Relaxed point defects in KSr2Ba3Mn6O18 (P63/mcm)

Each is one defect in a periodic cell, named by the atoms that it adds and removes. Nearby atoms may have rearranged, and its site needn't be the most stable one. Unless it was free, the lattice is the bulk crystal's, which may come from another functional.

One O vacancy (Ba6K2Mn12O35Sr4), relaxed in r2SCAN:
59
Lattice="0 0 -9.1613 -4.8064 -8.325 0 -4.8064 8.325 0" pbc="T T T"
O -7.108 -4.095 -9.109
O -7.074 -1.465 -9.105
O -4.798 5.43 -9.128
Mn -3.272 5.549 -8.242
Mn -3.193 -5.53 -8.139
Mn -3.206 -0.009 -8.139
O -3.916 -4.293 -6.871
Ba -1.625 -2.746 -6.871
O -8.496 -1.597 -6.871
O -3.944 -1.238 -6.871
O -1.813 -0.022 -6.871
Ba -6.403 0.086 -6.871
O -3.916 1.226 -6.871
O -8.672 1.583 -6.871
Ba -1.542 2.659 -6.871
O -6.564 2.826 -6.871
O -3.685 4.339 -6.871
Mn -3.193 -5.53 -5.603
Mn -3.206 -0.009 -5.603
Mn -3.272 5.549 -5.5
K -4.795 -8.299 -4.572
O -4.79 -5.483 -4.57
O -2.399 -4.155 -4.564
O -7.108 -4.095 -4.633
O -7.074 -1.465 -4.637
O -2.45 -1.433 -4.567
O -4.787 0 -4.569
O -7.109 1.424 -4.573
O -2.47 1.452 -4.575
O -4.798 5.43 -4.614
Sr -4.808 2.72 -4.497
Sr -4.743 -2.782 -4.321
Mn -6.385 -5.536 -3.563
Mn -6.369 -0.001 -3.56
Mn -1.615 -2.785 -3.549
O -5.715 -6.728 -2.29
O -5.668 -4.275 -2.29
O -3.025 -2.794 -2.29
Ba -8.009 -2.735 -2.29
O -5.636 -1.255 -2.29
O -7.76 -0.034 -2.29
Ba -3.114 0.034 -2.29
O -5.651 1.221 -2.29
Ba -8.013 2.688 -2.29
O -3.023 2.846 -2.29
O -5.698 4.292 -2.29
O -5.7 6.732 -2.29
Mn -6.385 -5.536 -1.018
Mn -1.615 -2.785 -1.032
Mn -6.369 -0.001 -1.02
Sr -4.743 -2.782 -0.26
Sr -4.808 2.72 -0.084
K -4.795 -8.299 -0.009
O -4.79 -5.483 -0.011
O -2.399 -4.155 -0.017
O -2.45 -1.433 -0.014
O -4.787 0 -0.012
O -7.109 1.424 -0.007
O -2.47 1.452 -0.006
